Relaxed structures from a DFT study of Sn at the coherent interface of Cu(111) with two sheets of h-BN

They can include metastable forms and reference structures, such as a clean host or a free molecule. Learned potentials proposed many of the starting structures, and made any amorphous part.

A periodic cell (B24Cu83N24Sn), relaxed in r2SCAN+rVV10 with the first 36 atoms held:
132
Lattice="7.5523 4.3603 0 -7.5523 4.3603 0 -1.2587 0.7267 21.7757" pbc="T T T"
B -1.233 2.163 15.722
B 1.284 2.163 15.722
N -2.492 2.89 15.715
N 0.026 2.89 15.715
N 2.543 2.89 15.715
B -5.009 4.343 15.722
B -2.492 4.343 15.722
B 0.026 4.343 15.722
B 2.543 4.343 15.722
B 5.06 4.344 15.722
N -6.268 5.07 15.715
N -3.751 5.07 15.715
N -1.233 5.07 15.715
N 1.284 5.07 15.715
N 3.802 5.07 15.715
N 6.319 5.07 15.715
B -3.751 6.523 15.722
B -1.233 6.523 15.722
B 1.284 6.523 15.722
B 3.802 6.523 15.722
N -2.491 7.25 15.715
N 0.026 7.25 15.715
N 2.543 7.25 15.715
B 0.026 8.704 15.722
Cu -2.492 2.89 18.837
Cu 0.026 2.89 18.837
Cu 2.543 2.89 18.837
Cu -6.268 5.07 18.837
Cu -3.751 5.07 18.837
Cu -1.233 5.07 18.837
Cu 1.284 5.07 18.837
Cu 3.802 5.07 18.837
Cu 6.319 5.07 18.837
Cu -2.491 7.25 18.837
Cu 0.026 7.25 18.837
Cu 2.543 7.25 18.837
Cu -2.497 2.893 1.126
Cu 0.018 2.894 1.129
Cu 2.538 2.892 1.127
Cu -6.275 5.073 1.124
Cu -3.754 5.073 1.125
Cu -1.236 5.075 1.129
Cu 1.279 5.07 1.129
Cu 3.796 5.069 1.129
Cu 6.311 5.073 1.129
Cu -2.495 7.254 1.129
Cu 0.021 7.253 1.127
Cu 2.538 7.251 1.125
Cu -1.243 2.168 3.179
Cu 1.275 2.167 3.173
Cu -5.016 4.347 3.166
Cu -2.496 4.348 3.172
Cu 0.018 4.346 3.183
Cu 2.536 4.343 3.18
Cu 5.054 4.347 3.183
Cu -3.754 6.528 3.173
Cu -1.236 6.529 3.18
Cu 1.278 6.524 3.173
Cu 3.795 6.524 3.172
Cu 0.016 8.709 3.173
Cu 0.016 1.441 5.224
Cu -3.752 3.617 5.208
Cu -1.238 3.621 5.232
Cu 1.279 3.614 5.232
Cu 3.8 3.614 5.232
Cu -5.013 5.8 5.209
Cu -2.489 5.801 5.223
Cu 0.026 5.799 5.232
Cu 2.54 5.791 5.223
Cu 5.054 5.798 5.232
Cu -1.235 7.982 5.232
Cu 1.279 7.978 5.209
Cu -6.28 5.076 7.246
Cu -3.754 5.076 7.246
Cu 2.536 7.249 7.246
Cu -1.245 0.719 7.276
Cu -2.506 2.897 7.269
Cu 0.011 2.894 7.276
Cu 2.536 2.886 7.27
Cu -1.238 5.079 7.276
Cu 1.28 5.067 7.277
Cu 3.791 5.068 7.276
Cu -2.492 7.254 7.277
Cu 0.024 7.256 7.27
Cu -1.247 2.17 9.314
Cu 1.242 2.22 9.318
Cu 0.015 4.348 9.318
Cu 2.532 4.345 9.315
Cu 5.05 4.349 9.318
Cu -2.442 4.351 9.319
Cu -1.241 6.53 9.315
Cu 1.245 6.475 9.318
Cu 3.819 6.475 9.319
Cu -3.729 6.58 9.318
Cu -0.046 8.711 9.318
Sn -5.021 4.349 9.621
N -1.238 2.166 12.524
B -2.496 2.892 12.539
B 0.021 2.893 12.521
B 2.539 2.892 12.54
N 0.021 4.346 12.517
N 2.539 4.345 12.525
N 5.056 4.345 12.517
B -1.237 5.073 12.522
B 1.28 5.071 12.522
B 3.798 5.071 12.521
B 6.314 5.073 12.522
N -1.237 6.526 12.525
B -2.495 7.253 12.522
B 0.021 7.252 12.541
N 1.28 2.165 12.56
N -5.013 4.346 12.633
N -2.496 4.346 12.559
B -6.276 5.075 12.593
B -3.751 5.075 12.593
N -3.754 6.526 12.561
N 1.28 6.525 12.561
N 3.797 6.525 12.559
B 2.539 7.248 12.593
N 0.021 8.706 12.56
Cu -1.236 2.164 20.863
Cu 1.284 2.163 20.862
Cu -5.01 4.344 20.861
Cu -2.493 4.345 20.862
Cu 0.025 4.342 20.862
Cu 2.544 4.342 20.861
Cu 5.061 4.344 20.862
Cu -3.749 6.524 20.862
Cu -1.232 6.523 20.861
Cu 1.284 6.522 20.862
Cu 3.8 6.524 20.862
Cu 0.025 8.704 20.862

A periodic cell (B24Cu84N24Sn), relaxed in r2SCAN+rVV10 with the first 36 atoms held:
133
Lattice="7.5523 4.3603 0 -7.5523 4.3603 0 -1.2587 0.7267 21.7757" pbc="T T T"
B -1.233 2.163 15.722
B 1.284 2.163 15.722
N -2.492 2.89 15.715
N 0.026 2.89 15.715
N 2.543 2.89 15.715
B -5.009 4.343 15.722
B -2.492 4.343 15.722
B 0.026 4.343 15.722
B 2.543 4.343 15.722
B 5.06 4.344 15.722
N -6.268 5.07 15.715
N -3.751 5.07 15.715
N -1.233 5.07 15.715
N 1.284 5.07 15.715
N 3.802 5.07 15.715
N 6.319 5.07 15.715
B -3.751 6.523 15.722
B -1.233 6.523 15.722
B 1.284 6.523 15.722
B 3.802 6.523 15.722
N -2.491 7.25 15.715
N 0.026 7.25 15.715
N 2.543 7.25 15.715
B 0.026 8.704 15.722
Cu -2.492 2.89 18.837
Cu 0.026 2.89 18.837
Cu 2.543 2.89 18.837
Cu -6.268 5.07 18.837
Cu -3.751 5.07 18.837
Cu -1.233 5.07 18.837
Cu 1.284 5.07 18.837
Cu 3.802 5.07 18.837
Cu 6.319 5.07 18.837
Cu -2.491 7.25 18.837
Cu 0.026 7.25 18.837
Cu 2.543 7.25 18.837
Cu -2.5 2.899 1.098
Cu 0.019 2.894 1.097
Cu 2.534 2.891 1.1
Cu -6.279 5.073 1.096
Cu -3.757 5.074 1.099
Cu -1.242 5.076 1.1
Cu 1.276 5.072 1.094
Cu 3.792 5.074 1.095
Cu 6.307 5.077 1.096
Cu -2.503 7.254 1.099
Cu 0.014 7.255 1.098
Cu 2.533 7.254 1.092
Cu -3.761 2.171 3.122
Cu -1.241 2.175 3.129
Cu 1.271 2.163 3.133
Cu -5.024 4.345 3.122
Cu 2.533 4.346 3.125
Cu 5.047 4.35 3.129
Cu -2.501 4.354 3.14
Cu 0.017 4.352 3.128
Cu -3.763 6.522 3.136
Cu -1.253 6.533 3.139
Cu 1.268 6.53 3.119
Cu 0.004 8.713 3.132
Cu -2.495 1.448 5.149
Cu 2.529 5.802 5.138
Cu 1.258 7.982 5.146
Cu 0.009 1.446 5.18
Cu -3.758 3.625 5.155
Cu -1.228 3.634 5.17
Cu 1.276 3.614 5.155
Cu 3.793 3.611 5.157
Cu -5.022 5.781 5.166
Cu -2.505 5.804 5.199
Cu 0.006 5.81 5.158
Cu -1.256 7.987 5.183
Cu 3.789 5.079 7.138
Cu 2.507 7.268 7.147
Cu -2.478 2.918 7.158
Cu 0.026 2.903 7.219
Cu 2.528 2.857 7.164
Cu -6.297 5.062 7.206
Cu -3.769 5.063 7.226
Cu -1.241 5.092 7.224
Cu 1.253 5.085 7.152
Cu 6.283 5.087 7.224
Cu -2.518 7.273 7.24
Cu 0.002 7.258 7.209
Cu -3.722 2.248 9.069
Cu 2.483 4.276 9.078
Cu 1.308 6.477 9.237
Cu -1.272 2.24 9.261
Cu 1.28 2.19 9.259
Cu -4.984 4.348 9.27
Cu -2.499 4.374 9.255
Cu 0.006 4.362 9.254
Cu 4.919 4.392 9.313
Cu -3.779 6.52 9.257
Cu -1.294 6.492 9.282
Sn -0.027 8.702 9.614
Cu 2.928 5.584 10.88
N -1.225 2.157 12.646
N 1.294 2.158 12.63
B -2.474 2.89 12.638
B 0.034 2.883 12.619
B 2.553 2.873 12.639
N -2.484 4.336 12.594
N 0.031 4.336 12.636
B -3.741 5.065 12.602
B -1.225 5.063 12.603
N -3.741 6.518 12.616
N -1.224 6.515 12.644
B -1.221 0.705 12.698
B -5.009 2.897 12.721
N -7.516 4.338 12.706
N -5 4.341 12.661
N 2.551 4.338 12.723
N 5.081 4.33 12.745
B -6.257 5.067 12.661
B 1.277 5.063 12.709
N 1.288 6.52 12.749
N 3.809 6.517 12.725
B -2.48 7.239 12.654
B 0.028 7.244 12.7
B 3.833 5.05 12.776
Cu -1.236 2.164 20.847
Cu 1.283 2.164 20.848
Cu -5.013 4.345 20.845
Cu -2.494 4.344 20.847
Cu 0.024 4.343 20.845
Cu 2.54 4.345 20.846
Cu 5.057 4.345 20.848
Cu -3.752 6.525 20.846
Cu -1.236 6.524 20.847
Cu 1.28 6.525 20.845
Cu 3.797 6.527 20.847
Cu 0.021 8.705 20.846

A periodic cell (B24Cu83N24Sn), relaxed in r2SCAN+rVV10 with the first 36 atoms held:
132
Lattice="7.5523 4.3603 0 -7.5523 4.3603 0 -1.2587 0.7267 21.7757" pbc="T T T"
B -1.233 2.163 15.722
B 1.284 2.163 15.722
N -2.492 2.89 15.715
N 0.026 2.89 15.715
N 2.543 2.89 15.715
B -5.009 4.343 15.722
B -2.492 4.343 15.722
B 0.026 4.343 15.722
B 2.543 4.343 15.722
B 5.06 4.344 15.722
N -6.268 5.07 15.715
N -3.751 5.07 15.715
N -1.233 5.07 15.715
N 1.284 5.07 15.715
N 3.802 5.07 15.715
N 6.319 5.07 15.715
B -3.751 6.523 15.722
B -1.233 6.523 15.722
B 1.284 6.523 15.722
B 3.802 6.523 15.722
N -2.491 7.25 15.715
N 0.026 7.25 15.715
N 2.543 7.25 15.715
B 0.026 8.704 15.722
Cu -2.492 2.89 18.837
Cu 0.026 2.89 18.837
Cu 2.543 2.89 18.837
Cu -6.268 5.07 18.837
Cu -3.751 5.07 18.837
Cu -1.233 5.07 18.837
Cu 1.284 5.07 18.837
Cu 3.802 5.07 18.837
Cu 6.319 5.07 18.837
Cu -2.491 7.25 18.837
Cu 0.026 7.25 18.837
Cu 2.543 7.25 18.837
Cu -5.015 2.895 1.136
Cu -2.498 2.893 1.129
Cu 0.021 2.894 1.135
Cu 2.537 2.893 1.144
Cu -6.279 5.076 1.14
Cu -3.758 5.073 1.136
Cu -1.236 5.073 1.136
Cu 1.285 5.076 1.14
Cu 3.798 5.072 1.136
Cu 6.313 5.072 1.135
Cu -2.497 7.247 1.14
Cu 0.02 7.254 1.144
Cu -1.242 2.168 3.181
Cu 1.271 2.174 3.199
Cu -2.501 4.349 3.182
Cu 5.052 4.332 3.184
Cu -5.032 4.356 3.185
Cu 0.031 4.356 3.184
Cu 2.543 4.35 3.199
Cu -3.762 6.522 3.199
Cu -1.239 6.521 3.199
Cu 1.28 6.534 3.199
Cu 3.792 6.528 3.182
Cu 0.009 8.71 3.199
Cu -3.793 3.641 5.204
Cu -1.201 3.64 5.203
Cu 5.056 5.757 5.203
Cu 0.021 1.439 5.256
Cu 1.293 3.628 5.257
Cu 3.797 3.603 5.258
Cu -5.029 5.807 5.257
Cu -2.497 5.799 5.257
Cu 0.035 5.808 5.258
Cu 2.538 5.8 5.257
Cu -1.238 7.964 5.257
Cu 1.265 7.989 5.257
Cu 0.087 2.893 7.329
Cu 2.534 2.895 7.328
Cu 3.758 5.016 7.329
Cu 6.347 5.015 7.329
Cu -6.275 5.074 7.328
Cu -3.793 5.136 7.33
Cu -1.208 5.135 7.329
Cu 1.274 5.075 7.328
Cu -2.501 7.256 7.328
Cu 0.017 7.255 7.328
Cu 2.465 7.254 7.33
Sn -2.5 2.895 7.369
Cu 1.287 2.158 9.384
Cu -7.521 4.343 9.384
Cu -5.015 4.347 9.389
Cu 0.01 4.346 9.385
Cu 2.516 4.342 9.382
Cu 5.05 4.355 9.385
Cu -3.759 6.546 9.383
Cu -1.245 6.547 9.382
Cu 1.26 6.519 9.383
Cu -1.198 2.143 9.505
Cu -2.502 4.402 9.503
Cu 3.745 6.503 9.503
N -1.238 2.166 12.497
N 1.279 2.166 12.5
B -2.497 2.893 12.489
B 0.021 2.893 12.49
B 2.538 2.893 12.491
N -5.015 4.346 12.503
N -2.497 4.346 12.496
N 0.021 4.346 12.501
N 2.538 4.346 12.498
N 5.055 4.346 12.501
B -6.274 5.073 12.492
B -3.757 5.073 12.49
B -1.238 5.073 12.489
B 1.279 5.073 12.491
B 3.796 5.072 12.489
B 6.314 5.072 12.49
N -3.756 6.526 12.499
N -1.238 6.526 12.499
N 1.279 6.526 12.499
N 3.796 6.526 12.496
B -2.497 7.253 12.491
B 0.02 7.253 12.491
B 2.537 7.254 12.49
N 0.02 8.706 12.5
Cu -1.234 2.164 20.867
Cu 1.282 2.165 20.869
Cu -5.011 4.344 20.865
Cu -2.491 4.344 20.865
Cu 0.027 4.345 20.87
Cu 2.543 4.342 20.87
Cu 5.06 4.341 20.87
Cu -3.751 6.522 20.867
Cu -1.231 6.524 20.87
Cu 1.286 6.524 20.868
Cu 3.802 6.522 20.865
Cu 0.023 8.705 20.869

A slab (B24Cu83N24Sn), relaxed in r2SCAN+rVV10 with the first 36 atoms held:
132
Lattice="7.5523 4.3603 0 -7.5523 4.3603 0 0 0 31.69" pbc="T T F"
B -1.234 2.165 9.799
B 1.283 2.165 9.799
N -2.493 2.891 9.792
N 0.024 2.891 9.792
N 2.542 2.891 9.792
B -5.011 4.345 9.799
B -2.493 4.345 9.799
B 0.024 4.345 9.799
B 2.542 4.345 9.799
B 5.059 4.345 9.799
N -6.269 5.071 9.792
N -3.752 5.072 9.792
N -1.234 5.072 9.792
N 1.283 5.072 9.792
N 3.801 5.072 9.792
N 6.318 5.072 9.792
B -3.752 6.525 9.799
B -1.234 6.525 9.799
B 1.283 6.525 9.799
B 3.801 6.525 9.799
N -2.493 7.251 9.792
N 0.024 7.252 9.792
N 2.542 7.252 9.792
B 0.024 8.705 9.799
Cu -2.493 2.891 12.914
Cu 0.024 2.891 12.914
Cu 2.542 2.891 12.914
Cu -6.269 5.071 12.914
Cu -3.752 5.072 12.914
Cu -1.234 5.072 12.914
Cu 1.283 5.072 12.914
Cu 3.801 5.072 12.914
Cu 6.318 5.072 12.914
Cu -2.493 7.251 12.914
Cu 0.024 7.252 12.914
Cu 2.542 7.252 12.914
B -1.239 0.716 6.501
N -3.756 2.17 6.499
N -1.239 2.17 6.499
N 1.279 2.17 6.499
B -5.015 2.896 6.501
B -2.498 2.896 6.501
B 0.02 2.896 6.501
B 2.537 2.896 6.501
N -7.533 4.35 6.499
N -5.015 4.35 6.499
N -2.498 4.35 6.499
N 0.02 4.35 6.499
N 2.537 4.35 6.499
N 5.055 4.35 6.499
B -6.274 5.077 6.501
B -3.756 5.077 6.501
B -1.239 5.077 6.501
B 1.279 5.077 6.501
B 3.796 5.077 6.501
N -3.756 6.53 6.499
N -1.239 6.53 6.499
N 1.279 6.53 6.499
B -2.498 7.257 6.501
B 0.02 7.257 6.501
Cu -3.75 2.165 14.949
Cu -1.233 2.166 14.949
Cu 1.287 2.165 14.949
Cu -7.524 4.346 14.949
Cu -5.007 4.346 14.949
Cu -2.49 4.347 14.949
Cu 0.027 4.345 14.948
Cu 2.546 4.345 14.949
Cu 5.064 4.347 14.949
Cu -3.746 6.527 14.95
Cu -1.229 6.527 14.949
Cu 1.286 6.524 14.949
Cu -2.483 1.444 17.002
Cu 0.035 1.442 16.998
Cu -6.258 3.622 16.998
Cu -3.74 3.622 17
Cu -1.224 3.622 17.002
Cu 1.294 3.623 17
Cu 3.813 3.624 17.001
Cu -4.998 5.803 16.997
Cu -2.48 5.803 17.001
Cu 0.037 5.8 17.002
Cu 2.552 5.802 17.002
Cu -1.224 7.982 17
Cu -1.219 0.716 19.056
Cu -4.995 2.897 19.057
Cu -2.477 2.897 19.063
Cu 0.04 2.897 19.057
Cu 2.558 2.897 19.057
Cu -6.254 5.077 19.053
Cu -3.736 5.078 19.057
Cu -1.219 5.078 19.061
Cu 1.299 5.078 19.063
Cu 3.817 5.077 19.061
Cu -2.478 7.257 19.062
Cu 0.039 7.258 19.055
Cu -3.737 2.17 21.117
Cu -1.215 2.167 21.119
Cu 1.299 2.167 21.114
Cu -7.512 4.35 21.112
Cu -2.478 4.349 21.118
Cu 0.04 4.349 21.117
Cu 2.557 4.35 21.118
Cu 5.073 4.349 21.118
Cu -4.997 4.351 21.114
Cu -3.742 6.527 21.122
Cu -1.221 6.529 21.118
Cu 1.298 6.535 21.119
Cu -2.468 1.445 23.165
Cu 0.057 1.438 23.184
Cu -6.249 3.639 23.184
Cu -3.737 3.628 23.166
Cu -1.211 3.623 23.166
Cu 1.304 3.619 23.166
Cu 3.819 3.622 23.166
Cu -5.003 5.798 23.187
Cu -2.476 5.806 23.166
Cu 0.047 5.81 23.165
Cu 2.561 5.809 23.165
Cu -1.208 7.989 23.164
Cu -4.964 2.867 25.22
Cu -2.467 2.9 25.197
Cu 0.03 2.937 25.22
Cu 2.586 2.938 25.222
Cu -3.686 5.08 25.223
Cu -1.21 5.082 25.197
Cu 1.308 5.083 25.197
Cu 3.825 5.081 25.196
Cu 6.302 5.08 25.222
Cu 0.027 7.228 25.222
Cu -2.469 7.261 25.197
Sn -6.244 5.082 25.843

A slab (B24Cu84N24Sn), relaxed in r2SCAN+rVV10 with the first 36 atoms held:
133
Lattice="7.5523 4.3603 0 -7.5523 4.3603 0 0 0 31.69" pbc="T T F"
B -1.234 2.165 9.799
B 1.283 2.165 9.799
N -2.493 2.891 9.792
N 0.024 2.891 9.792
N 2.542 2.891 9.792
B -5.011 4.345 9.799
B -2.493 4.345 9.799
B 0.024 4.345 9.799
B 2.542 4.345 9.799
B 5.059 4.345 9.799
N -6.269 5.071 9.792
N -3.752 5.072 9.792
N -1.234 5.072 9.792
N 1.283 5.072 9.792
N 3.801 5.072 9.792
N 6.318 5.072 9.792
B -3.752 6.525 9.799
B -1.234 6.525 9.799
B 1.283 6.525 9.799
B 3.801 6.525 9.799
N -2.493 7.251 9.792
N 0.024 7.252 9.792
N 2.542 7.252 9.792
B 0.024 8.705 9.799
Cu -2.493 2.891 12.914
Cu 0.024 2.891 12.914
Cu 2.542 2.891 12.914
Cu -6.269 5.071 12.914
Cu -3.752 5.072 12.914
Cu -1.234 5.072 12.914
Cu 1.283 5.072 12.914
Cu 3.801 5.072 12.914
Cu 6.318 5.072 12.914
Cu -2.493 7.251 12.914
Cu 0.024 7.252 12.914
Cu 2.542 7.252 12.914
N -1.235 2.165 6.495
N 1.282 2.165 6.495
B -2.494 2.892 6.497
B 0.023 2.892 6.497
B 2.541 2.892 6.497
N -5.011 4.345 6.495
N -2.494 4.345 6.495
N 0.024 4.345 6.495
N 2.541 4.345 6.495
N 5.058 4.345 6.495
B -6.27 5.072 6.497
B -3.753 5.072 6.497
B -1.235 5.072 6.497
B 1.282 5.072 6.497
B 3.8 5.072 6.497
B 6.317 5.072 6.497
N -3.753 6.526 6.495
N -1.235 6.526 6.495
N 1.282 6.526 6.495
N 3.8 6.526 6.495
B -2.494 7.252 6.497
B 0.023 7.252 6.497
B 2.541 7.252 6.497
N 0.023 8.706 6.495
Cu -1.235 2.166 14.949
Cu 1.284 2.166 14.949
Cu -5.009 4.345 14.949
Cu 0.024 4.345 14.947
Cu 5.059 4.345 14.949
Cu -3.751 6.525 14.947
Cu -1.235 6.525 14.949
Cu 1.284 6.525 14.949
Cu 3.8 6.525 14.947
Cu 0.025 8.706 14.944
Cu -2.493 4.345 14.951
Cu 2.542 4.345 14.951
Cu -2.489 1.442 16.998
Cu 0.029 1.439 16.996
Cu -6.266 3.622 16.996
Cu -3.747 3.619 17.001
Cu -1.227 3.622 17.001
Cu 1.286 3.622 17.001
Cu 3.805 3.62 17.001
Cu -5.005 5.802 16.997
Cu -2.49 5.802 17.001
Cu 0.03 5.8 16.998
Cu 2.548 5.803 17.001
Cu -1.228 7.982 16.996
Cu -1.232 0.715 19.054
Cu -5.009 2.896 19.055
Cu -2.489 2.895 19.058
Cu 0.029 2.89 19.055
Cu 2.547 2.894 19.058
Cu -6.263 5.075 19.054
Cu -3.747 5.075 19.058
Cu -1.23 5.074 19.058
Cu 1.288 5.073 19.058
Cu 3.805 5.074 19.058
Cu -2.485 7.256 19.054
Cu 0.029 7.252 19.055
Cu -3.756 2.171 21.11
Cu -1.234 2.169 21.113
Cu 1.29 2.168 21.113
Cu -7.524 4.347 21.1
Cu -5.004 4.349 21.114
Cu -2.49 4.348 21.124
Cu 0.028 4.339 21.11
Cu 2.546 4.346 21.124
Cu 5.06 4.348 21.114
Cu -3.74 6.532 21.11
Cu -1.231 6.524 21.114
Cu 1.287 6.524 21.113
Cu -4.991 5.81 23.147
Cu -2.496 1.449 23.151
Cu 0.032 1.439 23.154
Cu -6.265 3.624 23.154
Cu -3.753 3.625 23.179
Cu -1.224 3.615 23.179
Cu 1.288 3.614 23.179
Cu 3.817 3.625 23.178
Cu -2.479 5.81 23.178
Cu 0.033 5.791 23.152
Cu 2.544 5.809 23.179
Cu -1.222 7.985 23.155
Cu -1.269 0.739 25.189
Cu -5.022 2.908 25.247
Cu -2.501 2.901 25.212
Cu 0.033 2.873 25.247
Cu 2.568 2.903 25.209
Cu -6.214 5.104 25.18
Cu -3.729 5.088 25.209
Cu -1.223 5.058 25.211
Cu 1.287 5.06 25.212
Cu 3.795 5.088 25.211
Cu 0.031 7.208 25.19
Cu -2.465 7.268 25.244
Sn -7.503 4.363 27.278

A slab (B24Cu84N24Sn), relaxed in r2SCAN+rVV10 with the first 36 atoms held:
133
Lattice="7.5523 4.3603 0 -7.5523 4.3603 0 0 0 31.69" pbc="T T F"
B -1.234 2.165 9.799
B 1.283 2.165 9.799
N -2.493 2.891 9.792
N 0.024 2.891 9.792
N 2.542 2.891 9.792
B -5.011 4.345 9.799
B -2.493 4.345 9.799
B 0.024 4.345 9.799
B 2.542 4.345 9.799
B 5.059 4.345 9.799
N -6.269 5.071 9.792
N -3.752 5.072 9.792
N -1.234 5.072 9.792
N 1.283 5.072 9.792
N 3.801 5.072 9.792
N 6.318 5.072 9.792
B -3.752 6.525 9.799
B -1.234 6.525 9.799
B 1.283 6.525 9.799
B 3.801 6.525 9.799
N -2.493 7.251 9.792
N 0.024 7.252 9.792
N 2.542 7.252 9.792
B 0.024 8.705 9.799
Cu -2.493 2.891 12.914
Cu 0.024 2.891 12.914
Cu 2.542 2.891 12.914
Cu -6.269 5.071 12.914
Cu -3.752 5.072 12.914
Cu -1.234 5.072 12.914
Cu 1.283 5.072 12.914
Cu 3.801 5.072 12.914
Cu 6.318 5.072 12.914
Cu -2.493 7.251 12.914
Cu 0.024 7.252 12.914
Cu 2.542 7.252 12.914
N -1.235 2.165 6.495
N 1.283 2.165 6.495
B -2.493 2.892 6.498
B 0.024 2.892 6.498
B 2.542 2.892 6.498
N -5.011 4.345 6.495
N -2.493 4.345 6.495
N 0.024 4.345 6.495
N 2.542 4.345 6.495
N 5.059 4.345 6.495
B -6.27 5.072 6.498
B -3.752 5.072 6.498
B -1.235 5.072 6.498
B 1.283 5.072 6.498
B 3.8 5.072 6.498
B 6.318 5.072 6.498
N -3.752 6.525 6.495
N -1.235 6.525 6.495
N 1.283 6.525 6.495
N 3.8 6.525 6.495
B -2.493 7.252 6.498
B 0.024 7.252 6.498
B 2.542 7.252 6.498
N 0.024 8.706 6.495
Cu -3.751 2.166 14.949
Cu -1.233 2.165 14.947
Cu 1.283 2.165 14.947
Cu -7.527 4.347 14.947
Cu -5.009 4.345 14.949
Cu -2.493 4.346 14.949
Cu 0.025 4.346 14.949
Cu 2.543 4.345 14.949
Cu 5.06 4.346 14.949
Cu -3.751 6.527 14.949
Cu -1.234 6.526 14.949
Cu 1.284 6.525 14.949
Cu -2.486 1.444 16.997
Cu 0.03 1.442 17
Cu -6.265 3.622 16.997
Cu -3.747 3.623 17.001
Cu -1.229 3.621 16.997
Cu 1.289 3.621 16.997
Cu 3.807 3.623 17
Cu -5.005 5.803 16.997
Cu -2.487 5.802 17.001
Cu 0.03 5.802 17.001
Cu 2.548 5.803 17.001
Cu -1.226 7.983 16.997
Cu -1.229 0.715 19.055
Cu -5.008 2.896 19.056
Cu -2.489 2.897 19.059
Cu 0.03 2.896 19.055
Cu 2.55 2.897 19.058
Cu -6.263 5.076 19.055
Cu -3.749 5.079 19.056
Cu -1.23 5.073 19.056
Cu 1.29 5.072 19.056
Cu 3.809 5.078 19.055
Cu -2.484 7.257 19.055
Cu 0.03 7.254 19.059
Cu -3.754 2.172 21.116
Cu -1.232 2.171 21.106
Cu 1.293 2.171 21.107
Cu -7.523 4.346 21.106
Cu -5.005 4.349 21.115
Cu 0.029 4.349 21.115
Cu 5.064 4.349 21.114
Cu -2.493 4.352 21.117
Cu 2.553 4.354 21.116
Cu -3.74 6.532 21.116
Cu -1.23 6.522 21.115
Cu 1.288 6.523 21.116
Cu 0.035 1.445 23.146
Cu -2.486 1.448 23.155
Cu -6.26 3.623 23.16
Cu -3.74 3.624 23.182
Cu -1.227 3.626 23.16
Cu 1.296 3.627 23.157
Cu 3.809 3.624 23.179
Cu -4.997 5.808 23.157
Cu -2.483 5.805 23.177
Cu 0.034 5.808 23.182
Cu 2.552 5.806 23.177
Cu -1.223 7.982 23.155
Cu -4.991 2.895 25.215
Cu -2.468 2.89 25.242
Cu 0.039 2.942 25.197
Cu 2.541 2.892 25.236
Cu -6.22 5.061 25.197
Cu -3.73 5.074 25.213
Cu -1.223 5.089 25.215
Cu 1.294 5.091 25.213
Cu 3.801 5.075 25.211
Cu 6.288 5.055 25.187
Cu -2.491 7.253 25.211
Cu 0.035 7.277 25.242
Sn 0.014 1.433 27.291
